Relaxed structures from a DFT study of the aqueous equilibrium [CeF4(H2O)4]⁻ ⇌ [CeF4(OH)(H2O)]²⁻ + 2 H2O + H⁺

They can include metastable forms and fragments. Learned potentials proposed many of the starting structures.

A dissolved species (1 Ce, 4 F, 1 H and 1 O atoms, charge -2, doublet), relaxed in B3LYP-D4 in a continuum of water:
7
pbc="F F F"
Ce 0.338 0.231 0.178
F 2.222 -0.86 0.877
F -0.331 2.375 0.635
F -0.73 -0.447 2.113
F 1.5 1.029 -1.655
O -1.04 -1.061 -1.185
H -1.959 -1.267 -0.963

A dissolved species (1 Ce, 4 F, 1 H and 1 O atoms, charge -2, doublet), relaxed in B3LYP-D4 in a continuum of water:
7
pbc="F F F"
Ce -0.075 -0.287 0.322
F -2.143 -0.97 1.03
F 1.732 -1.569 0.838
F -0.395 -1.439 -1.654
F 0.142 0.974 2.245
O 0.332 1.674 -0.909
H 0.407 1.616 -1.872

A dissolved species (1 Ce, 4 F, 3 H and 2 O atoms, charge -2, doublet), relaxed in B3LYP-D4 in a continuum of water:
10
pbc="F F F"
Ce -0.074 -0.665 -0.626
F -2.01 0.546 -1.017
F -0.033 -1.615 -2.699
F -1.397 -2.21 0.474
F 1.765 -1.805 0.199
O -0.16 0.542 1.842
O 1.239 1.205 -1.089
H -0.025 1.499 1.752
H 1.706 2.046 -1.135
H -1.012 0.457 2.3

A dissolved species (1 Ce, 4 F, 1 H and 1 O atoms, charge -2, doublet), relaxed in B3LYP-D4 in a continuum of water:
7
pbc="F F F"
Ce -0.138 -0.292 0.29
F -2.274 -0.321 1.108
F 1.137 -2.161 0.546
F -0.91 -1.077 -1.742
F 0.619 0.571 2.298
O 0.786 1.59 -0.769
H 0.779 1.69 -1.731

A dissolved species (1 Ce, 4 F, 1 H and 1 O atoms, charge -2, doublet), relaxed in B3LYP-D4 in a continuum of water:
7
pbc="F F F"
Ce -0.117 -0.054 -0.431
F 2.082 -0.393 -0.978
F -1.656 -1.701 -0.085
F -0.948 2.06 -0.375
F -0.583 -0.133 -2.693
O 0.467 0.028 1.828
H 0.756 0.192 2.733

A dissolved species (1 Ce, 4 F, 1 H and 1 O atoms, charge -2, doublet), relaxed in B3LYP-D4 in a continuum of water:
7
pbc="F F F"
Ce 0.298 0.308 -0.045
F 0.222 2.319 1.054
F 0.922 -0.686 1.945
F 2.213 -0.413 -1.042
F -0.361 1.391 -1.976
O -1.565 -1.098 -0.279
H -1.729 -1.821 0.344

A dissolved species (1 Ce, 4 F, 1 H and 1 O atoms, charge -2, doublet), relaxed in B3LYP-D4 in a continuum of water:
7
pbc="F F F"
Ce -0.138 -0.085 0.405
F -0.853 2.075 0.008
F -2.289 -0.676 0.926
F 0.54 -2.261 0.784
F 1.287 0.663 2.017
O 0.698 -0.244 -1.779
H 0.756 0.528 -2.36

A dissolved species (1 Ce, 4 F, 1 H and 1 O atoms, charge -2, doublet), relaxed in B3LYP-D4 in a continuum of water:
7
pbc="F F F"
Ce -0.142 -0.064 0.406
F -0.841 2.076 -0.114
F -2.303 -0.526 1.015
F 0.372 -2.286 0.763
F 1.28 0.671 2.02
O 0.764 -0.314 -1.748
H 0.87 0.442 -2.342

A dissolved species (1 Ce, 4 F, 1 H and 1 O atoms, charge -2, doublet), relaxed in B3LYP-D4 in a continuum of water:
7
pbc="F F F"
Ce 0.092 -0.243 -0.344
F -1.469 -0.997 -1.838
F 0.776 1.345 -1.878
F -0.652 -1.767 1.222
F 2.153 -1.208 -0.373
O -0.264 1.522 1.167
H -0.636 1.348 2.043

A dissolved species (1 Ce, 4 F, 1 H and 1 O atoms, charge -2, doublet), relaxed in B3LYP-D4 in a continuum of water:
7
pbc="F F F"
Ce 0.245 -0.268 -0.242
F -0.687 -1.434 -1.959
F 1.309 1.238 -1.637
F -0.748 -1.583 1.377
F 2.283 -1.047 0.431
O -0.912 1.59 0.629
H -1.49 1.504 1.4

A dissolved species (1 Ce, 4 F, 1 H and 1 O atoms, charge -2, doublet), relaxed in B3LYP-D4 in a continuum of water:
7
pbc="F F F"
Ce 0.225 0.345 -0.142
F -0.635 2.442 0.074
F -0.239 0.285 -2.401
F 0.701 0.183 2.113
F 2.455 0.211 -0.61
O -1.193 -1.528 0.049
H -1.315 -1.938 0.916

A dissolved species (1 Ce, 4 F, 1 H and 1 O atoms, charge -2, doublet), relaxed in B3LYP-D4 in a continuum of water:
7
pbc="F F F"
Ce 0.245 -0.271 -0.223
F -0.647 -1.306 -2.042
F 1.476 1.177 -1.536
F -0.946 -1.6 1.244
F 2.181 -1.209 0.545
O -0.824 1.636 0.654
H -1.485 1.573 1.357

A dissolved species (1 Ce, 4 F, 3 H and 2 O atoms, charge -2, doublet), relaxed in B3LYP-D4 in a continuum of water:
10
pbc="F F F"
Ce -0.075 -0.652 -0.622
F -1.989 0.59 -1.024
F -0.015 -1.6 -2.696
F -1.428 -2.215 0.417
F 1.744 -1.799 0.234
O -0.227 0.478 1.869
O 1.266 1.204 -1.062
H 0.115 1.386 1.835
H 1.742 2.037 -1.152
H -1.133 0.571 2.202

A dissolved species (1 Ce, 4 F, 3 H and 2 O atoms, charge -2, doublet), relaxed in B3LYP-D4 in a continuum of water:
10
pbc="F F F"
Ce -0.072 -0.66 -0.621
F -2.026 0.52 -1.022
F -0.026 -1.647 -2.676
F -1.372 -2.206 0.506
F 1.786 -1.772 0.196
O -0.14 0.572 1.833
O 1.209 1.221 -1.124
H -0.126 1.538 1.738
H 1.704 2.046 -1.185
H -0.937 0.388 2.354

A dissolved species with 12 outer waters (1 Ce, 4 F, 27 H and 14 O atoms, charge -2, doublet), relaxed in B3LYP-D4 in a continuum of water:
46
pbc="F F F"
Ce 0.332 -1.011 0.709
F -1.925 -0.14 0.458
F 0.557 -1.247 -1.543
F -0.766 -3.081 0.993
F 2.444 -1.728 1.208
O -0.184 -0.622 3.334
O 0.993 1.297 0.78
H 0.357 0.187 3.514
H 0.263 1.875 0.496
H -1.127 -0.327 3.341
O 2.297 1.557 -3.309
H 1.323 1.706 -3.336
H 2.556 1.631 -2.356
O -2.838 0.024 2.939
H -2.61 0.008 1.977
H -3.091 0.941 3.124
O -1.982 -4.015 -1.166
H -1.516 -3.693 -0.355
H -1.504 -4.817 -1.422
O 2.566 -3.596 3.124
H 1.615 -3.63 3.367
H 2.589 -2.914 2.411
O 3.573 3.511 -4.727
H 3.559 4.303 -4.171
H 3.101 2.822 -4.192
O -0.456 1.947 -3.485
H -0.835 1.028 -3.45
H -0.666 2.274 -4.372
O -1.314 -0.619 -3.283
H -0.607 -0.904 -2.651
H -2.142 -0.663 -2.751
O -0.226 -3.415 3.6
H -0.175 -2.448 3.756
H -0.483 -3.448 2.649
O 3.101 1.728 -0.689
H 2.28 1.594 -0.104
H 3.424 2.617 -0.477
O 1.407 1.599 3.35
H 0.983 2.417 3.648
H 1.26 1.568 2.347
O -3.513 -0.752 -1.564
H -4.118 -0.004 -1.678
H -2.969 -0.521 -0.77
O -1.657 2.479 -0.072
H -1.82 1.528 0.126
H -2.054 2.955 0.672

A dissolved species with 12 outer waters (1 Ce, 4 F, 27 H and 14 O atoms, charge -2, doublet), relaxed in B3LYP-D4 in a continuum of water:
46
pbc="F F F"
Ce 0.157 -0.648 -0.146
F -1.75 0.636 -0.62
F -0.112 -1.86 -2.108
F -1.105 -2.129 1.184
F 2.156 -1.751 0.449
O 0.248 0.891 1.984
O 1.515 1.09 -1.072
H 0.452 1.794 1.638
H 2.456 0.839 -1.041
H -0.579 0.948 2.535
O 0.986 -2.204 4.798
H 1.503 -1.669 4.14
H 1.131 -1.763 5.649
O -1.593 -1.899 3.766
H -1.423 -2.038 2.801
H -0.709 -2.008 4.187
O -1.75 1.81 -3.016
H -0.831 2.167 -3.083
H -1.793 1.426 -2.108
O 0.943 -0.019 -5.859
H 0.867 -0.615 -6.619
H 0.175 -0.256 -5.278
O -1.166 -0.624 -4.22
H -0.783 -1.109 -3.45
H -1.435 0.249 -3.843
O 4.155 -0.34 -0.606
H 3.457 -0.898 -0.182
H 4.61 0.088 0.134
O 0.902 2.558 -3.15
H 1.19 1.997 -2.357
H 1.088 3.473 -2.892
O 1.079 3.083 0.589
H 0.367 3.613 0.202
H 1.276 2.365 -0.096
O -3.64 0.881 1.191
H -2.954 0.822 0.476
H -4.082 1.731 1.049
O 2.295 -0.71 2.933
H 1.606 -0.04 2.716
H 2.365 -1.21 2.087
O -2.025 0.802 3.438
H -1.929 -0.163 3.637
H -2.667 0.843 2.69
O -1.778 -3.718 -0.929
H -1.226 -3.172 -1.528
H -1.648 -3.261 -0.069

A dissolved species with 12 outer waters (1 Ce, 4 F, 25 H and 13 O atoms, charge -2, doublet), relaxed in B3LYP-D4 in a continuum of water:
43
pbc="F F F"
Ce 0.29 0.285 0.158
F -0.45 1.848 -1.447
F 0.828 -1.17 1.86
F -1.108 -1.348 -0.706
F 2.413 0.232 -0.655
O -0.332 1.877 1.798
H -0.653 2.728 1.465
O 2.111 2.267 2.955
H 2.144 1.654 3.72
H 1.212 2.134 2.554
O 2.226 0.44 5.137
H 1.42 -0.097 4.925
H 2.026 0.867 5.984
O -1.532 0.897 -3.695
H -1.17 1.292 -2.866
H -2.125 0.177 -3.374
O -2.008 -3.359 -4.055
H -1.88 -3.136 -4.99
H -1.14 -3.152 -3.622
O -1.171 -3.247 5.262
H -0.67 -3.5 6.051
H -0.73 -2.422 4.938
O 0.803 -0.458 -4.355
H 1.518 0.093 -3.952
H -0.03 0.042 -4.179
O -1.657 1.171 3.943
H -1.166 1.495 3.117
H -1.512 1.858 4.611
O 0.255 -2.593 -2.711
H -0.202 -2.175 -1.948
H 0.517 -1.831 -3.286
O 0.02 -0.961 4.324
H -0.633 -0.219 4.263
H 0.326 -1.089 3.385
O 2.754 1.089 -3.141
H 2.689 0.75 -2.214
H 2.295 1.958 -3.1
O -3.029 -1.182 -2.579
H -2.385 -1.249 -1.834
H -2.8 -1.948 -3.151
O 1.222 3.407 -2.762
H 0.763 3.7 -3.564
H 0.551 2.873 -2.264

A dissolved species with 12 outer waters (1 Ce, 4 F, 25 H and 13 O atoms, charge -2, doublet), relaxed in B3LYP-D4 in a continuum of water:
43
pbc="F F F"
Ce 0.598 -0.23 0.092
F 0.441 1.07 -1.84
F 1.104 -1.567 1.957
F -0.902 -1.813 -0.656
F 2.8 -0.427 -0.466
O -0.424 1.491 1.339
H -0.25 2.415 1.108
O -3.042 0.884 0.973
H -2.089 1.155 1.087
H -3.028 -0.094 1.101
O -1.092 1.121 3.867
H -0.343 1.37 4.428
H -0.795 1.321 2.924
O -2.773 -1.871 1.292
H -2.213 -1.838 2.106
H -2.123 -1.94 0.556
O 4.774 -1.61 0.829
H 4.302 -2.075 1.558
H 4.05 -1.162 0.322
O -1.533 2.754 -2.492
H -2.351 2.317 -2.151
H -0.798 2.16 -2.208
O 0.08 0.028 -4.285
H -0.465 0.729 -4.709
H 0.289 0.403 -3.397
O -1.554 2.155 -5.148
H -1.574 2.457 -4.201
H -1.076 2.851 -5.624
O 3.234 -2.826 2.813
H 2.404 -2.354 2.541
H 3.443 -2.48 3.694
O -3.771 1.441 -1.552
H -3.534 1.23 -0.605
H -4.555 2.007 -1.496
O -1.087 -1.632 3.485
H -1.147 -0.673 3.71
H -0.249 -1.685 2.968
O -1.668 -1.913 -3.249
H -1.077 -1.248 -3.67
H -1.409 -1.893 -2.3
O 6.349 0.319 1.956
H 7.262 0.04 1.795
H 5.793 -0.39 1.542

A dissolved species with 12 outer waters (1 Ce, 4 F, 31 H and 16 O atoms, charge -2, doublet), relaxed in B3LYP-D4 in a continuum of water:
52
pbc="F F F"
Ce 0.061 -1.176 -0.546
F -0.18 0.406 -2.29
F 1.042 -2.359 -2.186
F -1.599 -2.816 -0.37
F 1.284 -2.594 0.868
O -1.091 -0.519 3.116
O 0.624 0.418 1.311
H -0.445 -0.169 2.421
H 0.214 1.294 1.227
H -1.536 0.271 3.458
O -2.282 0.265 -0.077
H -2.794 -0.359 0.485
H -2.704 0.28 -0.965
O 2.554 0.181 -0.522
H 3.172 -0.446 -0.082
H 2.015 0.534 0.233
O -2.925 3.155 -3.093
H -2.04 3.191 -2.645
H -3.536 3.583 -2.474
O -3.453 -2.35 -2.285
H -3.319 -1.406 -2.502
H -2.785 -2.536 -1.587
O 2.37 0.381 -4.792
H 2.957 0.635 -5.518
H 2.679 0.916 -4.022
O 3.146 1.845 -2.575
H 2.993 1.254 -1.794
H 4.095 2.039 -2.563
O -2.782 0.375 -2.818
H -1.795 0.367 -2.756
H -3.002 1.323 -2.967
O -0.474 3.013 -1.862
H -0.742 3.019 -0.916
H -0.3 2.057 -2.045
O -3.076 -1.795 1.622
H -2.385 -1.424 2.219
H -2.566 -2.306 0.95
O 3.754 -1.658 1.231
H 3.537 -1.013 1.94
H 2.89 -2.116 1.091
O 2.597 0.158 3.035
H 1.839 0.346 2.39
H 2.974 1.021 3.261
O 0.997 -1.294 4.786
H 0.164 -1.04 4.325
H 1.672 -0.773 4.294
O -1.346 2.665 0.767
H -1.809 1.825 0.526
H -2.028 3.247 1.133
O 1.111 -3.696 3.295
H 1.1 -2.908 3.881
H 1.155 -3.311 2.388

A dissolved species with 12 outer waters (1 Ce, 4 F, 31 H and 16 O atoms, charge -2, doublet), relaxed in B3LYP-D4 in a continuum of water:
52
pbc="F F F"
Ce -0.869 -0.281 0.601
F -2.678 0.809 -0.522
F -1.378 -2.11 -0.645
F -2.325 -1.092 2.228
F 0.996 -1.329 1.54
O -0.642 1.625 2.632
O 0.272 1.919 0.15
H -0.278 2.063 1.819
H -0.293 2.573 -0.296
H -1.508 2.059 2.823
O -4.297 0.663 1.666
H -3.717 -0.052 2.014
H -3.895 0.824 0.784
O 0.857 0.053 -1.599
H 1.616 -0.489 -1.274
H 0.868 0.916 -1.099
O -2.103 3.356 -1.096
H -2.001 3.413 -2.057
H -2.357 2.418 -0.925
O 4.702 1.97 -0.363
H 3.916 2.111 0.234
H 4.369 2.145 -1.256
O 1.941 -3.929 -1.888
H 1.092 -3.638 -2.318
H 2.544 -4.121 -2.622
O 2.68 -1.682 -0.483
H 2.113 -1.657 0.325
H 2.451 -2.519 -0.956
O -3.137 2.736 3.02
H -3.442 2.728 3.94
H -3.645 2.012 2.571
O 1.868 0.497 3.308
H 1.01 0.964 3.358
H 1.66 -0.25 2.7
O 5.27 -0.762 -0.15
H 4.374 -1.156 -0.259
H 5.109 0.205 -0.232
O 0.163 -0.6 -4.132
H 0.962 -0.603 -4.68
H 0.458 -0.259 -3.25
O -0.424 -3.06 -2.907
H -0.819 -2.711 -2.067
H -0.224 -2.253 -3.432
O -2.418 -3.693 2.737
H -2.404 -2.717 2.576
H -2.888 -3.797 3.577
O -3.317 -0.225 -2.908
H -3.103 0.168 -2.029
H -3.995 0.358 -3.278
O 2.609 2.379 1.289
H 1.732 2.287 0.807
H 2.524 1.735 2.026
